Relaxed structures from a DFT study of these cases:
- an O vacancy with added H near the interface of amorphous HfO2 on amorphous InGaZnO4
- an O vacancy near the interface of amorphous HfO2 on amorphous InGaZnO4

They can include metastable forms and reference structures, such as a clean host or a free molecule. Learned potentials proposed many of the starting structures, and made any amorphous part.

A periodic cell (Ga20HHf40In20O159Zn20, charge +3), relaxed in r2SCAN:
260
Lattice="11 0 0 0 11 0 0 0 26.3517" pbc="T T T"
O 7.931 1.069 0.049
O 6.113 8.398 0.062
In 1.772 9.334 0.235
O 4.419 5.703 0.45
O 5.238 0.082 0.454
Ga 0.873 4.356 0.714
O 3.496 8.292 0.672
O 10.353 5.566 0.797
In 9.587 2.155 0.94
Zn 5.304 2.016 1.023
O 0.284 7.946 1.119
O 7.64 9.796 1.523
Zn 7.047 7.528 1.561
O 7.219 5.446 1.708
In 4.923 9.596 1.85
In 1.93 1.07 1.929
In 9.741 9.598 1.86
O 0.819 10.293 1.857
O 0.769 2.859 1.977
O 1.878 5.405 1.951
Zn 7.338 0.601 2.137
O 3.71 2.191 2.189
Ga 9.045 5.508 2.207
In 3.692 6.64 2.201
O 8.853 7.475 2.255
O 6.66 2.412 2.433
Ga 0.731 6.81 2.509
O 9.342 0.78 2.607
O 9.252 3.654 2.658
O 5.436 7.761 2.745
Zn 3.006 3.824 2.849
O 3.279 10.499 2.812
Zn 6.257 4.224 2.929
O 2.067 7.848 3.173
O 4.572 4.935 3.475
O 5.899 10.865 3.454
O 10.505 5.935 3.598
Ga 1.727 9.655 3.573
Zn 4.31 0.995 3.716
In 0.147 3.856 3.807
O 10.403 9.283 3.921
Zn 8.188 2.503 3.951
O 1.28 0.652 4.086
O 2.057 4.053 4.53
O 7.751 5.975 4.521
In 9.179 7.618 4.486
In 10.241 0.362 4.57
In 5.915 7.181 4.695
Ga 6.875 10.399 4.916
O 3.833 6.946 4.968
O 7.355 8.672 4.997
O 10.161 2.601 5.141
O 6.802 3.33 5.131
O 8.203 0.733 5.212
O 3.817 1.772 5.409
O 2.269 9.537 5.424
In 3.689 4.921 5.489
Ga 7.327 4.881 5.956
In 2.135 0.635 6.071
Zn 5.489 2.214 6.122
Ga 3.183 8.128 6.166
O 6.045 0.16 6.416
O 5.768 5.768 6.41
O 9.993 7.508 6.426
O 0.082 10.691 6.431
Zn 0.493 8.771 6.64
Ga 10.603 2.998 6.882
O 4.846 8.632 6.885
Ga 7.785 0.984 7.103
O 0.203 4.701 7.08
O 1.898 7.475 7.28
O 8.427 4.931 7.441
Ga 9.947 6.018 7.444
O 0.978 1.882 7.541
O 3.301 4.588 7.481
Ga 5.002 10.274 7.661
O 6.54 2.272 7.82
Zn 5.833 7.19 7.754
O 8.536 10.446 7.768
O 9.243 2.128 7.86
O 3.278 10.936 7.852
Zn 1.718 5.685 7.968
In 10.471 0.288 8.333
O 0.809 9.495 8.799
Zn 2.003 2.535 8.948
In 7.857 3.514 9.031
O 7.266 7.559 8.996
Ga 4.238 4.708 9.092
O 10.785 6.418 9.102
O 4.664 6.672 9.242
O 5.898 10.641 9.243
Zn 5.458 1.713 9.422
Ga 2.471 10.2 9.354
O 3.797 2.865 9.519
In 8.042 9.404 9.453
O 6.038 4.489 9.739
Ga 0.318 8.083 9.846
O 2.58 5.643 9.913
O 3.81 9.226 10.23
O 9.695 10.89 10.217
O 1.778 0.607 10.289
O 9.23 4.26 10.392
In 6.402 6.408 10.532
Ga 3.437 7.349 10.543
O 7.274 2.119 10.591
O 9.608 8.036 10.577
O 1.143 3.14 10.706
Ga 9.66 6.04 10.708
Ga 5.246 10.261 11.041
O 1.673 7.941 11.112
O 4.808 1.138 11.314
Ga 1.772 4.796 11.307
O 7.274 9.834 11.41
In 2.9 2.012 11.527
Zn 0.341 0.178 11.584
In 8.354 0.697 11.618
O 0.125 5.467 11.849
O 8.061 6.368 11.797
O 4.732 6.776 11.938
Zn 6.017 2.652 11.965
In 10.315 3.389 12.021
O 3.286 4.05 12.126
O 10.059 1.433 12.562
In 9.068 8.543 12.566
O 10.913 9.62 12.559
Ga 4.38 5.23 12.94
O 4.86 9.906 12.859
H 6.072 0.285 13.015
Ga 1.064 8.187 12.954
O 2.079 0.905 13.117
O 5.979 4.157 13.114
O 6.749 0.981 13.235
Zn 7.707 5.203 13.3
O 2.144 6.489 13.387
O 0.908 3.578 13.61
O 10.5 7.308 13.582
O 9.436 4.456 13.792
Zn 5.832 8.551 13.777
Zn 3.252 10.409 13.793
O 7.669 8.25 13.998
Hf 0.325 5.538 14.109
O 2.026 8.783 14.5
Hf 1.007 1.832 14.619
O 4.292 5.41 14.78
Hf 3.095 7.089 15.217
Hf 6.617 1.091 15.272
O 7.34 5.391 15.282
Zn 8.48 7.125 15.326
O 4.877 8.076 15.38
O 4.877 2.22 15.54
O 10.214 2.475 15.518
Hf 5.707 4.108 15.534
O 0.194 0.089 15.572
O 7.462 2.855 15.634
O 2.872 10.878 15.604
O 1.592 5.749 15.783
O 10.051 6.003 15.832
O 8.145 10.96 15.758
O 5.434 10.657 15.929
Hf 9.066 4.151 15.986
O 2.11 2.456 16.105
Hf 1.401 9.733 16.488
Hf 9.616 0.862 16.579
O 7.634 7.791 16.926
Hf 3.994 0.825 16.995
Hf 5.952 9.006 17.033
O 2.436 7.933 17.059
O 10.738 8.299 17.104
O 10.874 4.216 17.397
O 5.49 4.4 17.442
Hf 0.533 6.448 17.391
Hf 1.694 3.358 17.813
O 8.292 4.708 17.784
O 5.788 1.432 18.025
O 2.185 10.779 18.02
O 5.157 7.468 18.076
O 10.025 10.565 18.077
O 9.21 2.068 18.211
Hf 6.735 6.047 18.323
Hf 8.987 8.719 18.308
O 4.654 10.066 18.349
O 3.37 2.3 18.443
O 7.289 9.919 18.404
O 2.075 5.256 18.533
O 0.772 2.069 19.003
Hf 3.494 8.443 19.065
Hf 5.221 3.19 19.212
Hf 9.77 3.907 19.179
O 10.52 6.053 19.187
O 8.007 7.201 19.337
O 1.584 7.812 19.607
Hf 9.846 0.749 19.715
Hf 6.296 0.272 19.75
O 5.767 5.256 19.818
Hf 2.47 0.832 19.888
O 9.967 8.648 20.063
O 6.828 2.46 20.202
O 4.523 1.23 20.416
O 8.49 4.828 20.372
Hf 1.379 5.855 20.391
O 2.913 9.904 20.513
O 0.528 0.118 20.657
O 8.222 0.053 20.652
O 0.375 4.167 20.681
O 4.222 7.586 20.682
O 9.589 2.442 20.835
O 4.142 3.779 20.826
Hf 9.252 6.67 20.93
Hf 0.705 9.086 21.121
O 6.013 9.95 21.417
O 2.228 2.064 21.498
Hf 4.68 5.671 21.656
Hf 7.655 3.56 21.777
O 0.182 6.99 21.755
O 7.958 7.821 21.907
Hf 0.355 2.492 21.975
O 2.55 5.904 21.989
O 6.536 5.191 22.317
Hf 4.187 9.201 22.286
Hf 4.173 2.33 22.367
Hf 7.931 9.781 22.367
O 2.112 8.661 22.575
O 10.12 9.559 22.552
O 4.013 0.198 22.831
O 8.96 5.518 22.781
O 6.229 2.449 22.865
O 5.111 7.396 23.083
O 4.181 4.283 23.237
O 8.799 2.897 23.334
O 0.531 0.942 23.442
Hf 1.565 6.942 23.49
O 0.505 3.572 23.57
Hf 7.261 6.721 23.566
O 8.535 0.129 23.951
O 7.271 8.806 24.073
O 3.308 2.115 24.314
Hf 9.681 4.49 24.447
Hf 10.404 10.463 24.387
O 3.985 9.256 24.491
O 6.139 0.349 24.558
Hf 7.34 2.034 24.615
O 0.106 6.073 24.605
O 2.985 6.326 24.713
Hf 4.153 0.237 24.881
O 5.915 5.855 24.895
O 0.643 8.662 24.879
Hf 1.238 2.05 25.034
Hf 4.009 4.346 25.211
O 8.544 6.369 25.18
Hf 4.614 7.424 25.342
O 8.216 3.662 25.651
O 5.587 3.074 25.756
Hf 7.279 10.051 25.782
O 10.853 0.763 25.941
O 10.749 3.295 25.915
Hf 10.182 7.326 25.883
O 9.318 9.282 25.896
O 2.267 3.695 26.019
O 2.421 0.409 26.108
Zn 6.792 4.824 26.296

A periodic cell (Ga20HHf40In20O159Zn20, charge +3), relaxed in r2SCAN:
260
Lattice="11 0 0 0 11 0 0 0 26.3517" pbc="T T T"
O 7.937 1.063 0.045
O 6.114 8.386 0.07
In 1.768 9.326 0.244
O 5.238 0.072 0.459
O 4.415 5.69 0.45
Ga 0.869 4.345 0.716
O 3.494 8.283 0.673
O 10.35 5.558 0.793
In 9.595 2.133 0.945
Zn 5.303 2.007 1.025
O 0.271 7.939 1.131
O 7.639 9.794 1.527
Zn 7.033 7.51 1.572
O 7.21 5.43 1.716
In 1.932 1.063 1.936
In 4.926 9.59 1.858
In 9.737 9.586 1.873
O 0.82 10.284 1.869
O 0.764 2.848 1.978
O 1.867 5.393 1.964
Zn 7.336 0.594 2.152
O 3.709 2.191 2.197
Ga 9.042 5.5 2.2
In 3.685 6.628 2.195
O 8.836 7.464 2.272
O 6.655 2.405 2.435
Ga 0.726 6.807 2.523
O 9.341 0.772 2.616
O 9.25 3.647 2.653
O 5.42 7.751 2.758
O 3.285 10.497 2.821
Zn 3.013 3.819 2.876
Zn 6.248 4.214 2.957
O 2.069 7.843 3.178
O 4.564 4.944 3.505
O 5.901 10.858 3.475
O 10.493 5.929 3.603
Ga 1.737 9.654 3.583
Zn 4.317 0.998 3.724
In 0.142 3.853 3.804
O 10.383 9.282 3.938
Zn 8.193 2.498 3.953
O 1.283 0.648 4.09
O 2.049 4.04 4.55
In 9.156 7.614 4.496
In 10.242 0.36 4.586
O 7.715 5.978 4.553
In 5.883 7.167 4.713
Ga 6.867 10.393 4.947
O 3.809 6.935 5.021
O 7.33 8.659 5.016
O 10.15 2.605 5.14
O 6.797 3.325 5.121
O 8.201 0.732 5.221
O 3.822 1.789 5.414
O 2.264 9.541 5.436
In 3.656 4.914 5.535
Ga 7.3 4.866 5.975
In 2.14 0.642 6.08
Zn 5.502 2.191 6.131
Ga 3.183 8.148 6.203
O 5.721 5.721 6.449
O 9.993 7.52 6.426
O 6.055 0.15 6.455
O 0.092 10.739 6.46
Zn 0.473 8.806 6.656
Ga 10.611 3.008 6.876
O 4.858 8.639 6.897
Ga 7.814 0.997 7.115
O 0.203 4.715 7.073
O 1.891 7.509 7.311
O 8.421 4.941 7.442
Ga 9.939 6.026 7.435
O 1.021 1.934 7.531
O 3.208 4.536 7.553
Ga 5.017 10.267 7.714
O 6.557 2.281 7.813
Zn 5.853 7.193 7.757
O 8.582 10.473 7.775
O 9.269 2.154 7.884
O 3.298 10.952 7.862
Zn 1.673 5.752 8.034
In 10.51 0.337 8.393
Zn 2.167 2.88 8.659
O 0.793 9.508 8.778
In 7.85 3.535 9.042
O 7.278 7.589 9.004
Ga 4.28 4.776 9.118
O 10.805 6.414 9.092
O 4.657 6.708 9.228
Ga 2.462 10.214 9.35
O 5.945 10.613 9.295
Zn 5.513 1.721 9.46
O 3.865 2.913 9.524
In 8.007 9.467 9.456
O 6.082 4.578 9.71
Ga 0.335 8.089 9.823
O 2.581 5.702 9.938
O 3.818 9.233 10.172
O 1.706 0.56 10.304
O 9.651 10.903 10.252
O 9.118 4.359 10.472
O 9.62 8.035 10.541
O 7.264 2.123 10.559
O 1.143 3.217 10.587
In 6.403 6.473 10.552
Ga 3.431 7.392 10.56
Ga 9.652 6.101 10.729
O 1.649 7.999 11.132
Ga 5.232 10.274 11.109
O 4.755 1.113 11.3
Ga 1.77 4.826 11.315
In 2.839 2.022 11.39
O 7.311 9.765 11.482
Zn 0.322 0.148 11.603
In 8.348 0.73 11.684
O 0.109 5.505 11.842
O 8.021 6.526 11.918
O 4.706 6.736 11.914
In 10.331 3.409 11.957
Zn 6.015 2.51 12.063
O 3.256 4.033 12.121
In 9.005 8.559 12.494
O 10.136 1.471 12.562
O 10.839 9.63 12.614
O 4.655 9.732 12.788
Ga 4.4 5.183 12.907
Ga 0.993 8.196 12.976
O 2.071 0.949 13.085
O 5.982 4.132 13.098
O 6.927 1.137 13.176
Zn 7.699 5.124 13.25
O 2.071 6.513 13.378
O 0.892 3.623 13.573
O 10.378 7.314 13.598
Zn 3.172 10.453 13.749
O 9.424 4.446 13.773
Zn 5.748 8.782 13.93
Hf 0.295 5.547 14.096
O 7.736 8.649 14.226
Hf 0.954 1.861 14.543
O 1.968 8.764 14.522
O 4.273 5.383 14.749
H 7.993 9.474 14.74
Hf 6.639 1.098 15.081
O 7.34 5.413 15.247
Hf 3.075 7.066 15.195
Zn 8.518 7.08 15.345
O 4.89 8.014 15.427
O 4.901 2.186 15.504
O 10.178 2.458 15.491
Hf 5.704 4.093 15.521
O 0.216 0.1 15.571
O 7.453 2.843 15.639
O 2.934 10.806 15.612
O 8.193 10.908 15.579
O 1.591 5.729 15.767
O 10.065 5.973 15.838
O 5.531 10.606 15.857
O 2.069 2.457 16.033
Hf 9.055 4.126 15.973
Hf 9.599 0.833 16.531
Hf 1.413 9.72 16.476
O 7.656 7.793 16.907
Hf 4.067 0.78 16.969
O 2.437 7.897 17.055
O 10.738 8.273 17.101
Hf 5.96 8.988 17.059
O 10.873 4.189 17.383
O 5.484 4.379 17.43
Hf 0.554 6.428 17.391
Hf 1.696 3.324 17.763
O 8.289 4.694 17.769
O 5.796 1.405 18.049
O 10.01 10.546 18.04
O 2.195 10.743 18.02
O 5.172 7.446 18.104
O 9.214 2.046 18.177
Hf 6.732 6.017 18.338
Hf 9.003 8.696 18.309
O 4.654 10.047 18.312
O 3.378 2.264 18.389
O 7.305 9.913 18.398
O 2.073 5.218 18.523
O 0.781 2.046 18.977
Hf 3.489 8.424 19.061
Hf 5.21 3.16 19.206
Hf 9.774 3.887 19.162
O 10.524 6.03 19.18
O 8.008 7.184 19.332
O 1.588 7.783 19.602
Hf 9.859 0.734 19.682
Hf 6.319 0.273 19.761
O 5.769 5.221 19.821
Hf 2.474 0.814 19.86
O 9.976 8.627 20.061
O 6.827 2.442 20.204
O 4.521 1.221 20.408
O 8.488 4.808 20.356
Hf 1.383 5.821 20.384
O 2.925 9.887 20.505
O 8.243 0.037 20.646
O 0.532 0.093 20.632
O 0.366 4.146 20.684
O 4.221 7.568 20.681
O 9.594 2.419 20.809
O 4.127 3.762 20.817
Hf 9.257 6.645 20.924
Hf 0.71 9.068 21.118
O 6.023 9.941 21.414
O 2.22 2.038 21.486
Hf 4.677 5.652 21.656
O 0.186 6.967 21.749
Hf 7.656 3.55 21.773
O 7.97 7.804 21.906
Hf 0.35 2.467 21.97
O 2.549 5.884 21.986
O 6.535 5.178 22.315
Hf 4.192 9.187 22.281
Hf 4.164 2.312 22.36
Hf 7.941 9.764 22.363
O 2.117 8.645 22.572
O 10.131 9.54 22.552
O 4.018 0.185 22.829
O 8.959 5.492 22.769
O 6.227 2.438 22.861
O 5.113 7.382 23.08
O 4.18 4.267 23.233
O 8.809 2.873 23.319
O 0.533 0.923 23.442
Hf 1.568 6.925 23.483
O 0.506 3.55 23.567
Hf 7.259 6.709 23.564
O 8.538 0.112 23.948
O 7.269 8.795 24.07
O 3.302 2.101 24.31
Hf 9.682 4.476 24.437
Hf 10.407 10.447 24.388
O 3.991 9.245 24.488
O 6.14 0.34 24.563
Hf 7.345 2.021 24.606
O 0.109 6.058 24.601
O 2.988 6.314 24.709
Hf 4.154 0.225 24.882
O 5.915 5.847 24.898
O 0.646 8.649 24.884
Hf 1.236 2.038 25.031
Hf 4.005 4.334 25.208
O 8.551 6.366 25.166
Hf 4.615 7.415 25.342
O 8.202 3.663 25.622
O 5.579 3.064 25.758
Hf 7.281 10.04 25.785
O 10.857 0.747 25.942
O 10.742 3.282 25.916
Hf 10.186 7.314 25.879
O 9.316 9.269 25.897
O 2.261 3.686 26.018
O 2.424 0.398 26.113
Zn 6.781 4.806 26.304

A periodic cell (Ga20HHf40In20O159Zn20, charge +3), relaxed in r2SCAN:
260
Lattice="11 0 0 0 11 0 0 0 26.3517" pbc="T T T"
O 7.934 1.072 0.049
O 6.106 8.397 0.073
In 1.764 9.337 0.239
O 4.408 5.699 0.449
O 5.238 0.081 0.463
Ga 0.866 4.351 0.717
O 3.487 8.292 0.673
O 10.353 5.568 0.798
In 9.597 2.135 0.943
Zn 5.301 2.016 1.023
O 0.267 7.95 1.131
O 7.64 9.798 1.528
Zn 7.028 7.509 1.565
O 7.207 5.432 1.708
In 1.936 1.068 1.935
In 4.926 9.592 1.854
In 9.736 9.59 1.871
O 0.821 10.291 1.872
O 0.764 2.85 1.978
O 1.864 5.395 1.97
Zn 7.332 0.599 2.145
O 3.71 2.197 2.202
Ga 9.037 5.502 2.197
In 3.678 6.635 2.19
O 8.83 7.464 2.269
O 6.65 2.408 2.438
Ga 0.72 6.812 2.52
O 9.338 0.784 2.621
O 9.249 3.65 2.651
O 5.415 7.752 2.757
O 3.29 10.499 2.823
Zn 3.011 3.827 2.876
Zn 6.245 4.218 2.945
O 2.066 7.844 3.179
O 4.567 4.948 3.509
O 5.904 10.859 3.473
O 10.491 5.932 3.603
Ga 1.744 9.655 3.581
Zn 4.323 1.003 3.722
In 0.141 3.856 3.798
Zn 8.192 2.492 3.945
O 10.375 9.282 3.935
O 1.29 0.644 4.094
O 7.711 5.966 4.54
In 9.148 7.611 4.487
In 10.248 0.362 4.58
O 2.047 4.036 4.553
In 5.875 7.15 4.705
Ga 6.87 10.382 4.938
O 3.801 6.926 5.033
O 7.322 8.645 5.02
O 10.161 2.609 5.144
O 6.804 3.305 5.126
O 8.21 0.713 5.225
O 3.828 1.784 5.418
O 2.259 9.528 5.442
In 3.657 4.902 5.54
Ga 7.303 4.853 5.963
In 2.147 0.637 6.083
Zn 5.509 2.178 6.138
Ga 3.183 8.14 6.216
O 5.725 5.707 6.445
O 10.001 7.513 6.411
O 6.065 0.132 6.454
O 0.09 10.734 6.453
Zn 0.478 8.801 6.632
Ga 10.626 3.005 6.879
O 4.859 8.624 6.911
Ga 7.817 0.977 7.112
O 0.211 4.712 7.116
O 1.89 7.51 7.334
O 8.428 4.93 7.425
Ga 9.935 6.024 7.425
O 1.027 1.922 7.543
O 3.209 4.526 7.558
Ga 5.028 10.256 7.717
O 6.567 2.258 7.816
Zn 5.866 7.178 7.752
O 8.588 10.465 7.812
O 9.279 2.134 7.869
O 3.307 10.937 7.854
Zn 1.689 5.745 8.042
In 10.513 0.33 8.383
Zn 2.143 2.833 8.731
O 0.804 9.524 8.777
In 7.878 3.509 9.028
O 7.296 7.568 9.005
Ga 4.297 4.738 9.099
O 10.757 6.464 9.093
O 4.665 6.663 9.218
Ga 2.487 10.195 9.345
O 5.945 10.604 9.299
Zn 5.536 1.706 9.476
O 3.876 2.894 9.532
In 8.007 9.447 9.473
O 6.1 4.538 9.68
Ga 0.318 8.114 9.814
O 2.556 5.73 9.963
O 3.839 9.202 10.161
O 1.776 0.551 10.317
O 9.726 10.908 10.286
O 9.221 4.306 10.387
In 6.406 6.423 10.529
O 7.295 2.112 10.563
O 1.182 3.191 10.613
Ga 3.45 7.377 10.551
O 9.655 8.087 10.638
Ga 9.674 6.075 10.708
O 1.633 8.078 11.137
Ga 5.253 10.258 11.134
O 4.796 1.102 11.322
Ga 1.795 4.81 11.348
In 2.893 2.009 11.433
O 7.303 9.773 11.466
Zn 0.344 0.236 11.555
In 8.364 0.711 11.692
O 0.122 5.486 11.832
O 8.063 6.401 11.817
O 4.73 6.734 11.909
In 10.335 3.402 11.951
Zn 6.059 2.516 12.077
O 3.295 4.024 12.122
O 10.158 1.467 12.584
In 8.881 8.44 12.553
O 4.665 9.693 12.8
O 10.831 9.748 12.787
Ga 4.402 5.195 12.929
Ga 1.079 8.112 12.946
O 2.081 0.924 13.101
O 5.985 4.14 13.103
O 6.971 1.145 13.181
Zn 7.694 5.141 13.277
O 2.12 6.462 13.348
O 10.467 7.337 13.516
O 0.917 3.623 13.562
H 10.846 10.138 13.685
O 9.431 4.442 13.759
Zn 5.775 8.6 13.832
Zn 3.218 10.423 13.794
Hf 0.271 5.538 14.091
O 7.6 8.264 14.089
Hf 0.975 1.877 14.548
O 1.96 8.753 14.488
O 4.28 5.396 14.769
Hf 6.654 1.069 15.088
Hf 3.071 7.076 15.207
O 7.33 5.358 15.272
Zn 8.423 7.089 15.356
O 4.834 8.058 15.426
O 0.175 0.045 15.45
O 4.889 2.184 15.498
O 10.208 2.473 15.495
Hf 5.697 4.076 15.533
O 2.887 10.794 15.637
O 7.448 2.827 15.655
O 8.165 10.951 15.687
O 1.56 5.739 15.752
O 10.02 5.994 15.801
O 5.477 10.647 15.877
Hf 9.033 4.126 15.987
O 2.086 2.432 16.059
Hf 9.61 0.847 16.533
Hf 1.37 9.728 16.518
Hf 4.047 0.821 16.946
O 7.606 7.771 16.952
O 2.396 7.917 17.047
Hf 5.94 9.017 17.025
O 10.7 8.268 17.094
O 10.861 4.214 17.378
O 5.475 4.392 17.439
Hf 0.512 6.428 17.373
Hf 1.687 3.341 17.773
O 8.284 4.707 17.783
O 10.064 10.555 18.022
O 2.143 10.757 18.041
O 5.77 1.43 18.06
O 5.146 7.473 18.092
O 9.208 2.054 18.177
Hf 6.719 6.05 18.325
Hf 8.976 8.711 18.306
O 4.637 10.067 18.312
O 3.364 2.288 18.407
O 7.296 9.934 18.392
O 2.058 5.238 18.514
O 0.766 2.078 18.983
Hf 3.488 8.444 19.061
Hf 5.204 3.183 19.209
Hf 9.77 3.895 19.169
O 10.517 6.044 19.183
O 8.004 7.194 19.344
O 1.586 7.808 19.61
Hf 9.85 0.736 19.678
Hf 6.303 0.287 19.751
O 5.76 5.254 19.821
Hf 2.473 0.831 19.867
O 9.964 8.656 20.053
O 6.82 2.46 20.207
O 4.513 1.237 20.419
O 8.494 4.817 20.37
Hf 1.374 5.843 20.377
O 2.921 9.909 20.512
O 8.232 0.049 20.64
O 0.523 0.118 20.642
O 0.361 4.165 20.693
O 4.22 7.594 20.684
O 9.592 2.422 20.803
O 4.124 3.782 20.821
Hf 9.251 6.661 20.927
Hf 0.704 9.087 21.114
O 6.015 9.957 21.418
O 2.216 2.056 21.49
Hf 4.674 5.673 21.652
O 0.179 6.988 21.746
Hf 7.646 3.562 21.772
O 7.962 7.82 21.909
Hf 0.342 2.476 21.965
O 2.544 5.904 21.979
O 6.53 5.192 22.317
Hf 4.186 9.204 22.281
Hf 4.159 2.33 22.362
Hf 7.931 9.779 22.36
O 2.108 8.662 22.573
O 10.121 9.555 22.551
O 4.011 0.201 22.834
O 8.954 5.515 22.778
O 6.222 2.45 22.868
O 5.107 7.398 23.084
O 4.174 4.284 23.234
O 8.809 2.884 23.309
O 0.53 0.932 23.444
Hf 1.562 6.939 23.478
O 0.499 3.557 23.568
Hf 7.256 6.723 23.567
O 8.533 0.129 23.948
O 7.266 8.809 24.073
O 3.299 2.117 24.315
Hf 9.681 4.484 24.43
Hf 10.402 10.457 24.385
O 3.984 9.259 24.493
O 6.138 0.348 24.565
Hf 7.349 2.025 24.6
O 0.104 6.069 24.598
O 2.98 6.328 24.708
Hf 4.151 0.239 24.882
O 5.91 5.859 24.899
O 0.641 8.66 24.884
Hf 1.232 2.05 25.03
Hf 4.001 4.343 25.207
O 8.544 6.378 25.176
Hf 4.607 7.426 25.338
O 8.2 3.67 25.612
O 5.574 3.076 25.761
Hf 7.277 10.049 25.786
O 10.855 0.756 25.944
O 10.737 3.292 25.918
Hf 10.182 7.323 25.878
O 9.314 9.279 25.897
O 2.257 3.697 26.018
O 2.422 0.409 26.116
Zn 6.779 4.81 26.294
